Relaxed structures from a DFT study of acetic acid adsorbed on fluorinated anatase TiO2(101), with 5.2 terminal F and 5.2 bridging F per nm²

They can include metastable forms and reference structures, such as a clean host or a free molecule. Learned potentials proposed many of the starting structures, and made any amorphous part.

A slab (C2F24H4O86Ti48), relaxed in r2SCAN+rVV10 with the first 42 atoms held:
164
Lattice="11.3252 0 0 0 10.2475 0 0 0 36" pbc="T T F"
F 3.767 3.546 5.002
F 7.538 3.544 5.002
F 11.314 3.545 5
F 1.879 8.669 5.002
F 5.65 8.667 5.001
F 9.429 8.669 5.001
F 3.764 1.224 6.089
F 7.542 1.224 6.09
F 11.317 1.224 6.089
F 1.877 6.347 6.089
F 5.652 6.347 6.089
F 9.429 6.348 6.089
Ti 3.766 3.128 6.697
Ti 7.542 3.128 6.697
Ti 11.317 3.127 6.695
Ti 1.878 8.25 6.697
Ti 5.652 8.25 6.696
Ti 9.428 8.251 6.696
O 1.878 3.411 6.979
O 5.653 3.412 6.982
O 9.428 3.411 6.98
O 3.765 8.535 6.982
O 7.541 8.535 6.98
O 11.316 8.536 6.98
O 3.765 4.921 7.495
O 7.541 4.921 7.494
O 11.316 4.92 7.494
O 1.878 10.044 7.495
O 5.653 10.044 7.493
O 9.428 10.045 7.494
Ti 3.766 0.142 7.724
Ti 7.541 0.141 7.724
Ti 11.317 0.142 7.724
Ti 1.879 5.265 7.725
Ti 5.654 5.265 7.725
Ti 9.43 5.266 7.725
O 3.767 1.957 8.402
O 7.542 1.957 8.403
O 11.316 1.958 8.403
O 1.879 7.081 8.402
O 5.655 7.081 8.403
O 9.43 7.081 8.403
O 1.881 4.925 9.566
O 5.657 4.925 9.569
O 9.431 4.924 9.569
O 3.763 10.05 9.568
O 7.538 10.049 9.566
O 11.314 10.049 9.567
Ti 3.77 1.676 10.264
Ti 7.544 1.676 10.264
Ti 11.319 1.678 10.264
Ti 1.877 6.803 10.265
Ti 5.649 6.796 10.262
Ti 9.426 6.801 10.266
O 1.881 2.02 10.466
O 5.658 2.02 10.468
O 9.431 2.021 10.469
O 3.764 7.144 10.469
O 7.537 7.141 10.468
O 11.313 7.144 10.469
O 3.77 3.509 11.022
O 7.544 3.508 11.031
O 11.319 3.509 11.027
O 1.876 8.634 11.026
O 5.65 8.632 11.024
O 9.426 8.632 11.022
Ti 5.657 3.849 11.233
Ti 1.883 3.855 11.217
Ti 9.431 3.857 11.221
Ti 3.765 8.982 11.226
Ti 7.535 8.976 11.219
Ti 11.313 8.98 11.22
O 3.78 0.594 11.907
O 7.547 0.586 11.905
O 11.321 0.59 11.905
O 1.871 5.713 11.903
O 5.641 5.71 11.91
O 9.418 5.713 11.908
O 1.897 3.555 13.089
O 5.658 3.551 13.105
O 9.441 3.559 13.099
O 3.758 8.688 13.097
O 7.534 8.675 13.09
O 11.305 8.682 13.095
Ti 0 0.293 13.774
Ti 3.778 0.297 13.779
Ti 7.551 0.282 13.771
Ti 1.871 5.421 13.772
Ti 5.637 5.408 13.77
Ti 9.418 5.415 13.776
O 5.666 0.64 13.985
O 9.437 0.636 13.977
O 1.888 0.653 13.963
O 3.755 5.759 13.986
O 7.528 5.757 13.974
O 11.302 5.771 13.969
O 7.553 2.123 14.527
O 11.319 2.124 14.544
O 1.87 7.25 14.541
O 5.641 7.247 14.531
O 9.417 7.247 14.546
O 3.782 2.122 14.577
Ti 1.887 2.471 14.738
Ti 9.434 2.465 14.743
Ti 7.524 7.578 14.747
Ti 11.303 7.59 14.745
Ti 5.677 2.45 14.787
Ti 3.756 7.597 14.759
O 5.638 4.343 15.438
O 9.391 4.349 15.438
O 1.819 4.355 15.406
O 0.024 9.48 15.426
O 3.783 9.486 15.423
O 7.56 9.459 15.42
O 1.877 2.22 16.607
O 9.415 2.191 16.614
O 3.767 7.347 16.61
O 7.505 7.299 16.61
O 11.298 7.33 16.612
O 5.753 2.198 16.653
Ti 1.842 4.065 17.244
Ti 5.589 4.042 17.256
Ti 9.391 4.042 17.27
Ti 0.031 9.176 17.26
Ti 3.835 9.229 17.27
Ti 7.537 9.16 17.253
O 3.709 4.482 17.381
O 11.286 4.398 17.492
O 1.911 9.524 17.515
O 5.691 9.541 17.509
O 9.459 9.504 17.496
O 7.492 4.329 17.582
O 7.565 0.724 18.004
O 0.02 0.776 18.026
O 3.807 0.798 17.995
O 9.384 5.881 18.012
O 1.833 5.913 18.053
O 5.627 5.88 18.052
Ti 9.505 1.033 18.284
Ti 1.972 1.065 18.297
Ti 3.72 6.21 18.29
Ti 7.495 6.159 18.319
Ti 11.276 6.18 18.313
Ti 5.789 1.125 18.501
F 5.107 2.949 18.848
F 9.515 2.948 18.907
F 1.908 2.991 18.887
F 0.006 8.083 18.909
F 3.786 8.104 18.899
F 7.556 8.071 18.906
F 5.352 0.149 19.967
F 9.444 0.614 20.003
F 1.93 0.684 20.01
O 7.008 2.121 19.954
F 3.737 5.754 19.987
F 7.527 5.769 20.038
F 11.227 5.752 20.015
C 7.281 2.008 21.16
H 6.184 0.511 21.369
H 8.183 3.913 21.351
H 9.229 2.532 21.692
C 8.223 2.937 21.826
O 6.78 1.068 21.917
H 8.01 2.997 22.89

A slab (C2F24H4O86Ti48), relaxed in r2SCAN+rVV10 with the first 42 atoms held:
164
Lattice="11.3252 0 0 0 10.2475 0 0 0 36" pbc="T T F"
F 3.767 3.546 5.002
F 7.538 3.544 5.002
F 11.314 3.545 5
F 1.879 8.669 5.002
F 5.65 8.667 5.001
F 9.429 8.669 5.001
F 3.764 1.224 6.089
F 7.542 1.224 6.09
F 11.317 1.224 6.089
F 1.877 6.347 6.089
F 5.652 6.347 6.089
F 9.429 6.348 6.089
Ti 3.766 3.128 6.697
Ti 7.542 3.128 6.697
Ti 11.317 3.127 6.695
Ti 1.878 8.25 6.697
Ti 5.652 8.25 6.696
Ti 9.428 8.251 6.696
O 1.878 3.411 6.979
O 5.653 3.412 6.982
O 9.428 3.411 6.98
O 3.765 8.535 6.982
O 7.541 8.535 6.98
O 11.316 8.536 6.98
O 3.765 4.921 7.495
O 7.541 4.921 7.494
O 11.316 4.92 7.494
O 1.878 10.044 7.495
O 5.653 10.044 7.493
O 9.428 10.045 7.494
Ti 3.766 0.142 7.724
Ti 7.541 0.141 7.724
Ti 11.317 0.142 7.724
Ti 1.879 5.265 7.725
Ti 5.654 5.265 7.725
Ti 9.43 5.266 7.725
O 3.767 1.957 8.402
O 7.542 1.957 8.403
O 11.316 1.958 8.403
O 1.879 7.081 8.402
O 5.655 7.081 8.403
O 9.43 7.081 8.403
O 1.881 4.925 9.566
O 5.658 4.925 9.569
O 9.431 4.924 9.569
O 3.764 10.05 9.568
O 7.539 10.049 9.566
O 11.314 10.049 9.567
Ti 3.77 1.676 10.264
Ti 7.544 1.676 10.264
Ti 11.319 1.678 10.264
Ti 1.878 6.803 10.265
Ti 5.649 6.796 10.262
Ti 9.426 6.801 10.266
O 1.882 2.019 10.466
O 5.659 2.02 10.468
O 9.431 2.021 10.469
O 3.764 7.144 10.469
O 7.537 7.141 10.468
O 11.314 7.144 10.469
O 3.771 3.509 11.022
O 7.545 3.508 11.031
O 11.319 3.509 11.027
O 1.876 8.634 11.026
O 5.651 8.632 11.024
O 9.426 8.632 11.022
Ti 5.657 3.849 11.233
Ti 1.884 3.855 11.217
Ti 9.432 3.857 11.221
Ti 3.765 8.982 11.226
Ti 7.536 8.976 11.219
Ti 11.313 8.98 11.22
O 3.781 0.594 11.907
O 7.548 0.586 11.905
O 11.322 0.59 11.905
O 1.871 5.713 11.903
O 5.641 5.71 11.91
O 9.418 5.713 11.908
O 1.898 3.554 13.088
O 5.66 3.551 13.105
O 9.442 3.559 13.099
O 3.759 8.688 13.097
O 7.535 8.675 13.09
O 11.306 8.682 13.095
Ti 0.001 0.293 13.774
Ti 3.78 0.297 13.779
Ti 7.552 0.282 13.771
Ti 1.873 5.421 13.771
Ti 5.639 5.408 13.769
Ti 9.419 5.415 13.776
O 5.667 0.639 13.985
O 9.438 0.635 13.977
O 1.89 0.653 13.963
O 3.756 5.758 13.987
O 7.529 5.756 13.974
O 11.303 5.77 13.969
O 7.555 2.123 14.526
O 11.32 2.124 14.544
O 1.871 7.249 14.54
O 5.642 7.247 14.531
O 9.418 7.246 14.545
O 3.783 2.122 14.577
Ti 1.888 2.471 14.737
Ti 9.436 2.464 14.743
Ti 7.526 7.578 14.747
Ti 11.304 7.59 14.745
Ti 5.678 2.45 14.786
Ti 3.758 7.596 14.759
O 5.639 4.342 15.438
O 9.393 4.349 15.437
O 1.821 4.355 15.406
O 0.026 9.479 15.426
O 3.785 9.485 15.423
O 7.561 9.459 15.42
O 1.879 2.22 16.606
O 9.416 2.191 16.614
O 3.768 7.347 16.61
O 7.506 7.298 16.61
O 11.3 7.33 16.612
O 5.755 2.198 16.653
Ti 1.844 4.065 17.244
Ti 5.591 4.041 17.256
Ti 9.393 4.041 17.27
Ti 0.033 9.176 17.259
Ti 3.838 9.229 17.27
Ti 7.539 9.159 17.253
O 3.71 4.481 17.382
O 11.288 4.398 17.491
O 1.914 9.524 17.515
O 5.693 9.541 17.51
O 9.461 9.504 17.495
O 7.494 4.328 17.582
O 7.567 0.724 18.003
O 0.022 0.776 18.025
O 3.809 0.798 17.994
O 9.386 5.881 18.013
O 1.835 5.913 18.052
O 5.629 5.879 18.051
Ti 9.507 1.033 18.283
Ti 1.973 1.065 18.297
Ti 3.722 6.21 18.29
Ti 7.497 6.159 18.319
Ti 11.278 6.18 18.313
Ti 5.791 1.125 18.501
F 5.11 2.95 18.848
F 9.519 2.948 18.906
F 1.909 2.991 18.887
F 0.008 8.083 18.909
F 3.789 8.103 18.899
F 7.559 8.07 18.906
F 5.351 0.153 19.968
F 9.447 0.611 20.002
F 1.933 0.684 20.01
O 7.012 2.121 19.952
F 3.739 5.754 19.987
F 7.528 5.768 20.039
F 11.229 5.751 20.014
C 7.287 2.009 21.158
H 8.196 3.912 21.348
H 6.181 0.521 21.372
H 9.242 2.527 21.674
C 8.238 2.933 21.819
O 6.781 1.076 21.918
H 8.035 2.989 22.885

A slab (C2F24H4O86Ti48), relaxed in r2SCAN+rVV10 with the first 42 atoms held:
164
Lattice="11.3252 0 0 0 10.2475 0 0 0 36" pbc="T T F"
F 3.767 3.546 5.002
F 7.538 3.544 5.002
F 11.314 3.545 5
F 1.879 8.669 5.002
F 5.65 8.667 5.001
F 9.429 8.669 5.001
F 3.764 1.224 6.089
F 7.542 1.224 6.09
F 11.317 1.224 6.089
F 1.877 6.347 6.089
F 5.652 6.347 6.089
F 9.429 6.348 6.089
Ti 3.766 3.128 6.697
Ti 7.542 3.128 6.697
Ti 11.317 3.127 6.695
Ti 1.878 8.25 6.697
Ti 5.652 8.25 6.696
Ti 9.428 8.251 6.696
O 1.878 3.411 6.979
O 5.653 3.412 6.982
O 9.428 3.411 6.98
O 3.765 8.535 6.982
O 7.541 8.535 6.98
O 11.316 8.536 6.98
O 3.765 4.921 7.495
O 7.541 4.921 7.494
O 11.316 4.92 7.494
O 1.878 10.044 7.495
O 5.653 10.044 7.493
O 9.428 10.045 7.494
Ti 3.766 0.142 7.724
Ti 7.541 0.141 7.724
Ti 11.317 0.142 7.724
Ti 1.879 5.265 7.725
Ti 5.654 5.265 7.725
Ti 9.43 5.266 7.725
O 3.767 1.957 8.402
O 7.542 1.957 8.403
O 11.316 1.958 8.403
O 1.879 7.081 8.402
O 5.655 7.081 8.403
O 9.43 7.081 8.403
O 1.874 4.925 9.569
O 5.65 4.925 9.566
O 9.426 4.924 9.569
O 3.769 10.05 9.568
O 7.542 10.048 9.567
O 11.318 10.049 9.566
Ti 3.763 1.676 10.264
Ti 7.539 1.677 10.264
Ti 11.313 1.676 10.264
Ti 1.883 6.796 10.262
Ti 5.655 6.803 10.265
Ti 9.431 6.801 10.266
O 1.874 2.02 10.468
O 5.651 2.019 10.467
O 9.426 2.021 10.469
O 3.769 7.144 10.469
O 7.544 7.144 10.469
O 11.321 7.141 10.468
O 3.762 3.509 11.022
O 7.538 3.509 11.026
O 11.313 3.508 11.032
O 1.882 8.632 11.024
O 5.656 8.633 11.027
O 9.432 8.632 11.022
Ti 1.875 3.849 11.233
Ti 5.649 3.855 11.217
Ti 9.426 3.857 11.221
Ti 3.768 8.982 11.226
Ti 7.545 8.98 11.22
Ti 11.322 8.976 11.219
O 3.752 0.594 11.907
O 7.537 0.59 11.905
O 11.31 0.586 11.905
O 1.892 5.71 11.91
O 5.662 5.713 11.903
O 9.44 5.713 11.908
O 1.873 3.551 13.105
O 5.635 3.554 13.089
O 9.416 3.559 13.099
O 3.774 8.688 13.097
O 7.552 8.682 13.096
O 11.323 8.675 13.09
Ti 3.753 0.297 13.779
Ti 7.532 0.293 13.774
Ti 11.306 0.282 13.771
Ti 1.895 5.408 13.769
Ti 5.66 5.421 13.772
Ti 9.439 5.415 13.776
O 1.866 0.639 13.985
O 9.42 0.636 13.977
O 5.643 0.653 13.963
O 0.004 5.757 13.974
O 3.777 5.759 13.987
O 7.555 5.77 13.969
O 7.538 2.123 14.544
O 11.303 2.123 14.526
O 1.891 7.247 14.531
O 5.662 7.249 14.541
O 9.44 7.246 14.546
O 3.75 2.122 14.577
Ti 5.644 2.471 14.738
Ti 9.422 2.464 14.743
Ti 0.007 7.578 14.748
Ti 7.554 7.59 14.745
Ti 1.855 2.45 14.786
Ti 3.775 7.597 14.759
O 1.894 4.343 15.438
O 9.466 4.349 15.438
O 5.712 4.355 15.406
O 3.749 9.485 15.423
O 7.508 9.479 15.426
O 11.297 9.459 15.42
O 5.654 2.22 16.607
O 9.442 2.191 16.614
O 0.027 7.299 16.61
O 3.765 7.347 16.611
O 7.558 7.33 16.612
O 1.778 2.198 16.653
Ti 5.689 4.065 17.244
Ti 1.942 4.042 17.256
Ti 9.466 4.041 17.27
Ti 3.695 9.229 17.27
Ti 7.5 9.176 17.26
Ti 11.32 9.159 17.253
O 3.822 4.482 17.381
O 7.571 4.398 17.491
O 1.84 9.541 17.51
O 5.62 9.524 17.515
O 9.397 9.504 17.496
O 0.039 4.329 17.582
O 11.291 0.723 18.005
O 3.724 0.798 17.995
O 7.511 0.776 18.025
O 9.473 5.881 18.013
O 1.904 5.88 18.052
O 5.699 5.913 18.053
Ti 9.351 1.033 18.283
Ti 5.56 1.065 18.297
Ti 0.036 6.159 18.319
Ti 3.812 6.21 18.29
Ti 7.581 6.18 18.313
Ti 1.742 1.125 18.501
F 2.424 2.95 18.848
F 9.34 2.948 18.907
F 5.623 2.991 18.887
F 3.744 8.103 18.9
F 7.525 8.083 18.909
F 11.3 8.071 18.907
F 2.18 0.152 19.968
F 9.41 0.613 20.003
F 5.601 0.684 20.01
O 0.523 2.123 19.954
F 0.004 5.768 20.039
F 3.794 5.754 19.987
F 7.63 5.752 20.015
C 0.247 2.011 21.159
H 10.657 3.911 21.345
H 1.349 0.517 21.372
H 9.621 2.522 21.691
C 10.625 2.935 21.823
O 0.751 1.075 21.919
H 10.838 3 22.887

A slab (C2F24H4O86Ti48), relaxed in r2SCAN+rVV10 with the first 42 atoms held:
164
Lattice="11.3252 0 0 0 10.2475 0 0 0 36" pbc="T T F"
F 3.767 3.546 5.002
F 7.538 3.544 5.002
F 11.314 3.545 5
F 1.879 8.669 5.002
F 5.65 8.667 5.001
F 9.429 8.669 5.001
F 3.764 1.224 6.089
F 7.542 1.224 6.09
F 11.317 1.224 6.089
F 1.877 6.347 6.089
F 5.652 6.347 6.089
F 9.429 6.348 6.089
Ti 3.766 3.128 6.697
Ti 7.542 3.128 6.697
Ti 11.317 3.127 6.695
Ti 1.878 8.25 6.697
Ti 5.652 8.25 6.696
Ti 9.428 8.251 6.696
O 1.878 3.411 6.979
O 5.653 3.412 6.982
O 9.428 3.411 6.98
O 3.765 8.535 6.982
O 7.541 8.535 6.98
O 11.316 8.536 6.98
O 3.765 4.921 7.495
O 7.541 4.921 7.494
O 11.316 4.92 7.494
O 1.878 10.044 7.495
O 5.653 10.044 7.493
O 9.428 10.045 7.494
Ti 3.766 0.142 7.724
Ti 7.541 0.141 7.724
Ti 11.317 0.142 7.724
Ti 1.879 5.265 7.725
Ti 5.654 5.265 7.725
Ti 9.43 5.266 7.725
O 3.767 1.957 8.402
O 7.542 1.957 8.403
O 11.316 1.958 8.403
O 1.879 7.081 8.402
O 5.655 7.081 8.403
O 9.43 7.081 8.403
O 1.88 4.924 9.568
O 5.656 4.925 9.569
O 9.431 4.924 9.568
O 3.762 10.05 9.568
O 7.537 10.049 9.565
O 11.314 10.049 9.567
Ti 3.771 1.674 10.261
Ti 7.542 1.68 10.264
Ti 11.319 1.679 10.264
Ti 1.876 6.798 10.265
Ti 5.65 6.798 10.265
Ti 9.426 6.8 10.265
O 1.883 2.02 10.467
O 5.656 2.022 10.469
O 9.432 2.021 10.469
O 3.761 7.142 10.468
O 7.538 7.141 10.468
O 11.314 7.143 10.469
O 3.769 3.509 11.029
O 7.544 3.51 11.028
O 11.32 3.509 11.026
O 1.875 8.631 11.027
O 5.649 8.633 11.02
O 9.426 8.633 11.023
Ti 1.885 3.853 11.222
Ti 5.655 3.858 11.229
Ti 9.432 3.855 11.221
Ti 3.763 8.973 11.23
Ti 7.536 8.979 11.215
Ti 11.314 8.979 11.217
O 0.005 0.59 11.905
O 3.779 0.588 11.907
O 7.55 0.59 11.901
O 1.873 5.709 11.909
O 5.639 5.717 11.909
O 9.424 5.713 11.907
O 1.885 3.55 13.097
O 5.663 3.563 13.1
O 9.439 3.557 13.097
O 3.758 8.677 13.101
O 7.522 8.679 13.086
O 11.304 8.682 13.094
Ti 0.002 0.293 13.771
Ti 3.784 0.287 13.766
Ti 7.549 0.299 13.77
Ti 1.869 5.403 13.777
Ti 5.64 5.419 13.782
Ti 9.418 5.414 13.776
O 1.892 0.634 13.975
O 5.666 0.639 13.981
O 9.444 0.652 13.962
O 3.753 5.761 13.987
O 7.53 5.772 13.967
O 11.308 5.754 13.98
O 3.778 2.123 14.534
O 7.55 2.125 14.547
O 1.865 7.247 14.52
O 9.425 7.246 14.54
O 0.005 2.122 14.552
O 5.638 7.247 14.572
Ti 9.442 2.467 14.749
Ti 7.532 7.595 14.733
Ti 11.309 7.586 14.737
Ti 1.896 2.455 14.751
Ti 5.664 2.472 14.765
Ti 3.742 7.575 14.781
O 1.864 4.333 15.436
O 5.63 4.361 15.428
O 9.401 4.355 15.429
O 0.019 9.47 15.427
O 3.795 9.47 15.431
O 7.607 9.478 15.4
O 1.921 2.165 16.618
O 5.648 2.22 16.615
O 9.446 2.206 16.614
O 0.007 7.314 16.611
O 3.658 7.329 16.642
O 7.538 7.345 16.603
Ti 3.841 9.157 17.245
Ti 7.577 9.188 17.239
Ti 1.886 4.035 17.271
Ti 5.582 4.104 17.276
Ti 9.388 4.054 17.264
Ti 0.023 9.168 17.257
O 5.716 9.625 17.358
O 3.728 4.406 17.54
O 7.509 4.396 17.517
O 11.287 4.375 17.514
O 1.931 9.462 17.543
O 9.457 9.522 17.485
O 0.035 0.755 17.999
O 1.852 5.836 18.026
O 5.614 5.914 17.992
O 9.4 5.902 18.017
O 3.792 0.747 18.078
O 7.59 0.788 18.062
Ti 1.929 1.025 18.293
Ti 5.707 1.087 18.296
Ti 9.471 1.057 18.313
Ti 7.452 6.188 18.295
Ti 11.245 6.161 18.282
Ti 3.641 6.252 18.529
F 4.385 8.067 18.82
F 1.86 2.913 18.925
F 5.641 2.977 18.907
F 9.412 2.958 18.912
F 7.505 8.117 18.881
F 11.245 8.09 18.899
O 2.42 7.394 19.878
F 1.839 0.523 20.022
F 5.688 0.618 19.99
F 9.538 0.628 20.013
F 4.042 5.367 19.999
F 7.492 5.81 20.007
F 11.284 5.785 20.011
H 1.544 9.227 20.91
C 2.07 7.414 21.065
H 2.011 5.348 21.528
O 1.534 8.496 21.567
C 2.221 6.292 22.022
H 3.261 6.267 22.357
H 1.572 6.442 22.88

A slab (F24O84Ti48), relaxed in r2SCAN+rVV10 with the first 42 atoms held:
156
Lattice="11.3252 0 0 0 10.2475 0 0 0 32" pbc="T T F"
F 3.767 3.546 5.002
F 7.538 3.544 5.002
F 11.314 3.545 5
F 1.879 8.669 5.002
F 5.65 8.667 5.001
F 9.429 8.669 5.001
F 3.764 1.224 6.089
F 7.542 1.224 6.09
F 11.317 1.224 6.089
F 1.877 6.347 6.089
F 5.652 6.347 6.089
F 9.429 6.348 6.089
Ti 3.766 3.128 6.697
Ti 7.542 3.128 6.697
Ti 11.317 3.127 6.695
Ti 1.878 8.25 6.697
Ti 5.652 8.25 6.696
Ti 9.428 8.251 6.696
O 1.878 3.411 6.979
O 5.653 3.412 6.982
O 9.428 3.411 6.98
O 3.765 8.535 6.982
O 7.541 8.535 6.98
O 11.316 8.536 6.98
O 3.765 4.921 7.495
O 7.541 4.921 7.494
O 11.316 4.92 7.494
O 1.878 10.044 7.495
O 5.653 10.044 7.493
O 9.428 10.045 7.494
Ti 3.766 0.142 7.724
Ti 7.541 0.141 7.724
Ti 11.317 0.142 7.724
Ti 1.879 5.265 7.725
Ti 5.654 5.265 7.725
Ti 9.43 5.266 7.725
O 3.767 1.957 8.402
O 7.542 1.957 8.403
O 11.316 1.958 8.403
O 1.879 7.081 8.402
O 5.655 7.081 8.403
O 9.43 7.081 8.403
O 1.878 4.925 9.567
O 5.653 4.925 9.568
O 9.429 4.925 9.567
O 3.766 10.049 9.567
O 7.54 10.048 9.567
O 11.316 10.049 9.567
Ti 3.766 1.675 10.264
Ti 7.542 1.676 10.264
Ti 11.316 1.676 10.264
Ti 1.879 6.8 10.265
Ti 5.654 6.8 10.265
Ti 9.429 6.8 10.265
O 1.879 2.019 10.468
O 5.654 2.019 10.468
O 9.429 2.019 10.469
O 3.766 7.142 10.468
O 7.541 7.142 10.469
O 11.316 7.142 10.468
O 3.766 3.509 11.024
O 7.541 3.509 11.024
O 11.316 3.509 11.025
O 1.879 8.632 11.024
O 5.654 8.632 11.025
O 9.429 8.632 11.024
Ti 1.879 3.854 11.222
Ti 5.654 3.854 11.221
Ti 9.429 3.854 11.222
Ti 3.766 8.978 11.221
Ti 7.541 8.978 11.221
Ti 11.316 8.979 11.221
O 3.766 0.589 11.906
O 7.541 0.588 11.906
O 11.317 0.588 11.906
O 1.878 5.712 11.906
O 5.654 5.712 11.907
O 9.428 5.712 11.907
O 1.879 3.554 13.094
O 5.654 3.555 13.095
O 9.428 3.555 13.094
O 3.766 8.678 13.094
O 7.541 8.678 13.094
O 11.316 8.678 13.094
Ti 3.766 0.286 13.774
Ti 7.541 0.286 13.774
Ti 11.316 0.286 13.774
Ti 1.878 5.41 13.775
Ti 5.653 5.409 13.774
Ti 9.428 5.41 13.774
O 1.878 0.634 13.977
O 5.653 0.633 13.976
O 9.428 0.634 13.976
O 3.766 5.757 13.977
O 7.541 5.757 13.977
O 11.316 5.757 13.977
O 3.766 2.121 14.537
O 7.541 2.121 14.537
O 11.316 2.121 14.537
O 1.878 7.245 14.537
O 5.653 7.245 14.537
O 9.428 7.245 14.537
Ti 1.878 2.458 14.747
Ti 5.653 2.458 14.748
Ti 9.428 2.459 14.749
Ti 3.766 7.582 14.749
Ti 7.541 7.582 14.747
Ti 11.316 7.582 14.747
O 1.878 4.346 15.429
O 5.652 4.346 15.43
O 9.428 4.346 15.43
O 3.765 9.47 15.429
O 7.541 9.47 15.429
O 11.315 9.47 15.429
O 1.879 2.19 16.609
O 5.654 2.189 16.609
O 9.428 2.189 16.609
O 3.765 7.313 16.608
O 7.541 7.313 16.608
O 11.315 7.313 16.608
Ti 1.878 4.032 17.261
Ti 5.653 4.032 17.261
Ti 9.428 4.033 17.261
Ti 3.766 9.157 17.261
Ti 7.541 9.156 17.26
Ti 11.316 9.156 17.261
O 3.765 4.364 17.513
O 7.54 4.364 17.512
O 11.315 4.364 17.512
O 1.878 9.488 17.512
O 5.653 9.488 17.512
O 9.428 9.488 17.513
O 3.765 0.754 18.03
O 7.54 0.754 18.03
O 11.315 0.754 18.03
O 1.878 5.878 18.029
O 5.652 5.878 18.03
O 9.428 5.877 18.03
Ti 1.878 1.033 18.326
Ti 5.654 1.032 18.327
Ti 9.428 1.033 18.327
Ti 3.765 6.156 18.327
Ti 7.54 6.157 18.326
Ti 11.315 6.157 18.326
F 1.876 2.937 18.907
F 5.653 2.936 18.908
F 9.426 2.937 18.907
F 3.765 8.061 18.907
F 7.54 8.061 18.907
F 11.316 8.061 18.907
F 1.879 0.61 20.019
F 5.653 0.608 20.02
F 9.429 0.611 20.02
F 3.765 5.734 20.02
F 7.541 5.734 20.019
F 11.317 5.734 20.019
